Relaxed structures from a DFT study of a Ge dangling bond (backed by three Ge) near the interface of Al2O3 on Ge(001)

They can include metastable forms and reference structures, such as a clean host or a free molecule. Learned potentials proposed many of the starting structures, and made any amorphous part.

A reaction's end (Al52FGe96H4O90, net moment 1 μB), relaxed in HSE06:
243
Lattice="11.3521 0 0 0 11.3521 0 0.9681 0.4424 29.8057" pbc="T T T"
O 8.542 8.762 0.086
Ge 5.014 10.572 0.445
Ge 2.069 1.967 0.525
Ge 4.397 4.24 0.488
Ge 7.488 1.425 0.694
Ge 10.598 4.883 0.734
Ge 1.077 6.55 0.809
Ge 7.476 7.468 0.816
Ge 9.892 9.723 0.866
Ge 3.349 0.323 1.903
Ge 5.977 2.939 1.919
Ge 0.303 3.041 1.92
Ge 3.075 5.744 1.961
Ge 5.837 8.799 1.984
Ge 8.845 5.865 2.093
Ge 0.242 8.48 2.075
Ge 8.779 0.067 2.2
Ge 1.755 10.128 3.225
Ge 4.468 7.259 3.335
Ge 10.289 1.563 3.391
Ge 7.337 4.42 3.367
Ge 4.636 1.599 3.507
Ge 1.755 4.312 3.469
Ge 7.333 10.002 3.548
Ge 10.183 7.235 3.62
Ge 0.358 0.137 4.782
Ge 8.798 2.983 4.778
Ge 5.928 5.857 4.783
Ge 3.08 8.685 4.765
Ge 5.975 0.127 4.918
Ge 3.154 2.946 4.909
Ge 0.305 5.747 4.872
Ge 8.763 8.645 4.978
Ge 1.688 7.245 6.235
Ge 1.726 1.52 6.296
Ge 7.413 1.57 6.265
Ge 4.549 4.43 6.255
Ge 10.209 4.36 6.266
Ge 7.334 7.199 6.312
Ge 4.507 10.047 6.257
Ge 10.243 10.109 6.252
Ge 8.828 0.162 7.686
Ge 0.272 2.947 7.687
Ge 5.959 2.982 7.658
Ge 3.112 5.83 7.662
Ge 8.787 5.776 7.685
Ge 0.258 8.64 7.664
Ge 5.924 8.647 7.697
Ge 3.118 11.443 7.708
Ge 4.547 1.541 9.093
Ge 10.223 1.553 9.136
Ge 1.699 4.393 9.098
Ge 7.38 4.357 9.095
Ge 4.509 7.226 9.102
Ge 10.19 7.22 9.108
Ge 1.662 10.043 9.095
Ge 7.375 10.086 9.088
Ge 5.984 0.161 10.539
Ge 3.08 2.91 10.513
Ge 8.775 2.949 10.534
Ge 5.947 5.783 10.458
Ge 11.625 5.806 10.534
Ge 3.067 8.631 10.495
Ge 8.768 8.656 10.52
Ge 11.628 11.465 10.529
Ge 4.558 4.331 11.851
Ge 10.216 4.338 11.934
Ge 7.312 7.209 11.89
Ge 4.475 10.079 11.858
Ge 10.185 10.092 11.949
Ge 1.664 1.497 12.006
Ge 7.416 1.543 12.027
Ge 1.674 7.256 11.97
Ge 3.13 5.724 13.227
Ge 5.801 8.606 13.241
Ge 8.806 5.83 13.259
Ge 11.482 2.82 13.429
Ge 5.98 3.027 13.372
Ge 11.635 8.76 13.391
Ge 3.127 11.422 13.412
Ge 8.839 11.476 13.479
Ge 1.693 4.302 14.591
Ge 7.236 9.983 14.62
Ge 4.374 7.204 14.702
Ge 10.152 7.304 14.666
Ge 4.622 1.504 14.764
Ge 7.448 4.459 14.767
Ge 1.65 10.151 14.983
Ge 10.058 1.581 15.159
Ge 11.641 5.821 15.831
Ge 6.197 6.145 15.948
Ge 2.981 2.782 16.03
Ge 8.539 8.552 16.04
Ge 6.003 11.408 16.14
Ge 2.689 8.248 16.195
Ge 8.047 2.732 16.421
Ge 11.883 0.434 16.591
O 7.469 7.208 16.669
O 1.358 7.003 16.786
H 10.935 5.098 16.99
F 4.62 10.635 17.045
O 1.708 1.924 17.08
H 6.866 0.578 17.271
O 9.13 9.479 17.362
O 6.394 3.24 17.483
O 3.525 3.569 17.534
O 5.718 5.873 17.666
O 3.537 8.426 17.651
O 8.785 2.57 18.046
O 6.513 9.151 18.102
O 11.705 10.993 18.104
Al 5.089 4.256 18.188
Al 6.607 7.366 18.543
Al 1.835 3.179 18.58
Al 1.013 6.724 18.597
Al 4.788 9.205 18.557
O 1.804 5.103 18.772
Al 7.086 2.427 18.993
O 11.446 3.076 19.034
Al 8.382 9.34 18.979
O 5.839 1.256 19.165
O 1.218 8.3 19.186
O 10.777 6.157 19.339
O 8.172 7.548 19.353
Al 11.695 9.767 19.405
Al 9.918 2.219 19.596
O 5.175 7.758 19.599
O 4.524 4.676 19.774
O 10.066 9.143 19.844
O 4.451 10.39 19.852
O 6.932 3.79 20.116
Al 11.178 4.559 20.11
O 7.706 10.583 20.05
O 8.235 1.736 20.186
O 2.567 3.011 20.193
Al 6.037 11.261 20.175
Al 2.819 4.908 20.297
Al 9.808 7.408 20.325
O 10.335 0.667 20.593
O 9.756 3.71 20.714
O 1.396 10.666 20.694
O 3.035 6.549 21.054
Al 3.141 10.473 21.06
Al 5.689 4.426 21.195
O 1.135 4.94 21.246
Al 4.599 7.537 21.253
Al 8.581 11.652 21.313
Al 8.19 3.184 21.406
Al 11.686 0.416 21.668
O 5.674 6.133 21.679
O 11.199 7.321 21.713
O 8.793 6.98 21.821
Al 2.748 2.409 21.87
Al 1.455 6.577 21.903
O 3.468 0.66 21.99
O 3.555 8.998 21.995
O 6.231 11.481 21.952
O 4.544 3.356 22.07
O 6.262 8.484 22.153
O 1.004 1.893 22.31
Al 7.095 6.943 22.317
O 8.619 1.735 22.472
O 7.271 4.28 22.459
O 8.517 10.357 22.672
Al 4.913 0.595 23.048
Al 10.061 7.097 23.054
Al 6.775 9.875 23.098
O 11.303 10.885 23.165
O 2.582 3.244 23.51
O 1.749 6.648 23.569
Al 4.301 3.477 23.825
Al 3.88 9.074 23.757
O 5.128 10.386 23.875
Al 0.901 2.683 24.041
O 7.401 6.457 23.998
Al 9.773 10.263 23.968
Al 8.831 1.863 24.17
Al 7.125 4.596 24.177
O 10.394 5.788 24.239
O 10.03 8.463 24.165
O 4.844 1.837 24.29
O 10.291 2.877 24.377
O 4.437 7.614 24.417
O 7.374 2.756 24.632
O 5.3 4.783 24.562
O 2.606 10.017 24.64
Al 1.065 10.908 24.573
Al 12.139 5.916 24.718
O 7.154 9.145 24.842
O 9.042 11.618 24.952
O 1.322 1.232 25.055
O 0.854 4.226 25.18
Al 9.954 4.369 25.376
Al 7.645 7.499 25.389
Al 4.911 6.355 25.456
O 11.225 10.067 25.585
O 8.181 4.701 25.715
Al 10.731 8.258 25.932
Al 5.191 1.484 26.037
O 12.044 6.991 26.125
O 6.592 0.395 26.166
Al 6.432 9.999 26.271
O 3.734 0.59 26.444
Al 7.322 3.225 26.372
O 9.057 7.659 26.408
Al 3.27 10.151 26.361
O 6.347 6.906 26.49
Al 2.133 1.442 26.748
O 2.766 3.102 26.659
O 3.783 5.887 26.741
Al 8.417 11.703 26.697
O 5.658 2.982 26.832
O 8.491 2.141 27.02
Al 0.918 3.828 26.957
O 10.459 4.022 27.042
O 2.781 8.514 26.974
O 4.897 9.623 26.975
O 1.711 10.971 27.224
Al 2.16 6.84 27.268
O 7.934 9.988 27.314
Al 11.28 10.571 27.426
O 11.959 2.162 27.507
O 10.009 11.744 27.544
Al 3.464 4.351 27.612
O 10.725 8.908 27.655
Al 10.155 2.263 27.782
O 1.777 5.091 27.859
Al 8.99 8.688 27.931
Al 6.396 6.843 28.292
Al 3.887 8.625 28.443
O 6.26 5.214 28.912
O 8.005 7.491 28.9
H 5.551 10.524 28.895
O 2.624 1.359 29.008
O 2.544 7.333 28.977
Al 2.144 11.044 28.989
O 5.247 7.798 29.09
H 10.985 5.045 29.166
O 11.78 10.797 29.302
O 3.959 3.779 29.378
O 9.657 2.565 29.469
O 3.297 9.925 29.47
O 7.309 0.749 29.724

A reaction's end (Al52FGe96H3O90), relaxed in HSE06:
242
Lattice="11.3521 0 0 0 11.3521 0 0.9681 0.4424 29.8057" pbc="T T T"
O 8.536 8.743 0.082
Ge 5.003 10.566 0.438
Ge 2.056 1.964 0.53
Ge 4.386 4.239 0.489
Ge 7.465 1.428 0.676
Ge 10.595 4.883 0.741
Ge 1.074 6.551 0.81
Ge 7.467 7.455 0.818
Ge 9.881 9.712 0.863
Ge 3.342 0.319 1.901
Ge 5.967 2.939 1.917
Ge 0.299 3.043 1.931
Ge 3.07 5.745 1.964
Ge 5.833 8.798 1.981
Ge 8.84 5.86 2.1
Ge 0.235 8.479 2.076
Ge 8.772 0.073 2.177
Ge 1.747 10.127 3.225
Ge 4.463 7.26 3.337
Ge 10.277 1.56 3.39
Ge 7.329 4.414 3.369
Ge 4.627 1.601 3.504
Ge 1.753 4.316 3.475
Ge 7.332 10.011 3.538
Ge 10.179 7.236 3.622
Ge 0.351 0.137 4.782
Ge 8.788 2.978 4.784
Ge 5.924 5.856 4.784
Ge 3.073 8.686 4.766
Ge 5.971 0.133 4.91
Ge 3.152 2.948 4.912
Ge 0.302 5.752 4.876
Ge 8.76 8.653 4.974
Ge 1.685 7.247 6.244
Ge 4.504 10.056 6.247
Ge 1.72 1.523 6.292
Ge 7.401 1.566 6.277
Ge 4.548 4.43 6.263
Ge 10.201 4.363 6.259
Ge 7.332 7.203 6.307
Ge 10.241 10.108 6.258
Ge 8.821 0.153 7.694
Ge 0.264 2.953 7.676
Ge 5.957 2.988 7.676
Ge 3.112 5.832 7.669
Ge 8.789 5.782 7.681
Ge 0.258 8.644 7.676
Ge 5.92 8.655 7.682
Ge 3.119 11.451 7.702
Ge 4.538 1.543 9.105
Ge 10.218 1.561 9.123
Ge 1.685 4.394 9.092
Ge 7.39 4.37 9.103
Ge 4.514 7.243 9.095
Ge 10.19 7.216 9.117
Ge 1.676 10.05 9.096
Ge 7.369 10.067 9.095
Ge 3.059 2.922 10.515
Ge 8.789 2.957 10.537
Ge 5.963 5.821 10.454
Ge 11.63 5.807 10.546
Ge 3.077 8.635 10.502
Ge 8.759 8.633 10.538
Ge 5.986 11.507 10.54
Ge 11.631 11.482 10.507
Ge 4.532 4.391 11.802
Ge 4.489 10.072 11.873
Ge 10.189 10.102 11.905
Ge 1.639 1.51 12.01
Ge 7.415 1.553 12.009
Ge 10.23 4.337 11.956
Ge 7.322 7.193 11.957
Ge 1.677 7.267 11.98
Ge 5.925 3.057 13.276
Ge 3.146 5.756 13.252
Ge 8.801 5.762 13.329
Ge 5.833 8.641 13.301
Ge 11.611 8.768 13.365
Ge 3.103 11.422 13.38
Ge 8.891 11.495 13.442
Ge 11.507 2.85 13.479
Ge 1.769 4.301 14.644
Ge 7.314 10.031 14.634
Ge 4.605 1.528 14.658
Ge 4.451 7.177 14.749
Ge 10.172 7.295 14.672
Ge 7.426 4.298 14.786
Ge 1.645 10.142 14.94
Ge 10.084 1.577 15.177
Ge 11.733 5.872 15.836
Ge 6.333 0.456 15.966
Ge 6.253 6.05 16.001
Ge 3.091 2.794 16.105
Ge 8.562 8.546 16.05
Ge 2.765 8.317 16.166
Ge 7.903 2.461 16.436
Ge 0.573 0.434 16.578
O 7.487 7.199 16.666
O 1.463 7.045 16.812
H 11.006 5.186 17.006
O 1.759 1.913 17.082
F 5.175 11.108 17.133
O 6.4 3.162 17.392
O 9.157 9.458 17.38
O 3.57 8.939 17.527
O 3.587 3.541 17.638
O 5.775 5.854 17.724
O 8.724 2.359 18.079
O 11.717 10.999 18.091
O 6.573 9.136 18.164
Al 5.259 4.23 18.407
Al 1.852 3.153 18.579
Al 0.99 6.753 18.588
Al 6.62 7.348 18.563
Al 4.864 9.265 18.599
O 1.698 5.09 18.803
Al 7.084 2.455 19.018
O 11.424 3.065 18.992
Al 8.369 9.361 18.984
O 5.824 1.329 19.237
O 1.244 8.318 19.185
O 10.759 6.197 19.335
O 8.168 7.561 19.396
Al 11.702 9.779 19.388
Al 9.89 2.231 19.567
O 5.114 7.754 19.558
O 6.627 3.997 19.733
O 4.375 4.778 19.829
O 10.07 9.167 19.849
O 4.497 10.422 19.897
Al 11.22 4.583 20.044
O 7.73 10.671 20.032
O 2.506 3.018 20.226
Al 6.052 11.327 20.206
Al 2.721 4.938 20.328
Al 9.801 7.434 20.333
O 8.142 1.911 20.367
O 10.286 0.702 20.565
O 9.8 3.742 20.711
O 1.386 10.697 20.688
Al 5.638 4.444 21.139
O 2.972 6.596 21.061
Al 3.136 10.486 21.058
Al 4.549 7.525 21.221
O 1.089 4.976 21.279
Al 8.563 11.667 21.353
Al 8.439 3.127 21.639
Al 11.649 0.436 21.653
O 5.667 6.147 21.677
O 11.181 7.373 21.719
O 8.791 6.978 21.827
Al 2.746 2.394 21.87
Al 1.418 6.625 21.917
O 3.48 0.661 21.997
O 3.547 9.007 21.987
O 6.292 11.529 21.987
O 4.586 3.313 22.062
O 6.268 8.519 22.12
O 0.994 1.889 22.326
O 7.28 4.226 22.34
Al 7.086 6.985 22.284
O 8.836 1.667 22.586
O 8.52 10.339 22.674
Al 4.931 0.605 23.05
Al 10.056 7.102 23.056
Al 6.782 9.874 23.107
O 11.297 10.883 23.155
O 2.598 3.246 23.497
O 1.727 6.698 23.58
Al 3.881 9.073 23.747
Al 4.318 3.458 23.808
O 5.133 10.386 23.86
Al 0.92 2.688 24.049
O 7.396 6.441 23.955
Al 9.781 10.247 23.961
Al 7.122 4.59 24.099
O 10.397 5.785 24.233
O 10.023 8.456 24.176
O 4.846 1.826 24.308
Al 8.886 1.832 24.298
O 10.314 2.893 24.426
O 4.441 7.609 24.403
O 5.314 4.774 24.528
O 7.389 2.762 24.555
O 2.611 10.019 24.635
Al 1.068 10.908 24.561
Al 12.143 5.923 24.72
O 7.147 9.117 24.838
O 9.05 11.557 24.989
O 1.333 1.23 25.054
O 0.889 4.238 25.179
Al 9.949 4.395 25.387
Al 4.906 6.343 25.44
Al 7.645 7.466 25.373
O 11.239 10.061 25.584
O 8.17 4.705 25.665
Al 10.728 8.254 25.933
Al 5.19 1.462 26.049
O 12.034 6.985 26.134
O 6.595 11.724 26.171
Al 7.321 3.227 26.307
Al 6.428 9.971 26.267
O 9.053 7.634 26.403
Al 3.259 10.146 26.36
O 3.731 0.583 26.461
O 6.346 6.882 26.475
O 2.765 3.097 26.681
O 3.773 5.878 26.724
Al 8.411 11.662 26.716
Al 2.129 1.439 26.757
O 5.688 2.96 26.815
O 8.539 2.133 26.871
Al 0.916 3.835 26.954
O 10.459 4.051 27.044
O 2.767 8.513 26.973
O 4.888 9.608 26.96
O 1.703 10.972 27.225
Al 2.15 6.841 27.269
O 7.921 9.957 27.321
Al 11.273 10.566 27.428
O 11.939 2.163 27.483
Al 3.445 4.361 27.628
O 10.711 8.904 27.648
O 9.99 11.733 27.578
Al 10.145 2.267 27.755
O 1.768 5.096 27.866
Al 8.984 8.658 27.932
Al 6.391 6.828 28.281
Al 3.884 8.62 28.438
O 6.234 5.202 28.897
O 8.001 7.464 28.9
H 5.539 10.519 28.888
O 2.594 1.36 29.012
O 2.55 7.325 28.977
Al 2.138 11.037 28.991
O 5.25 7.797 29.072
H 10.982 5.037 29.175
O 11.776 10.778 29.299
O 9.58 2.591 29.409
O 3.947 3.776 29.381
O 3.298 9.923 29.462
O 7.292 0.749 29.701
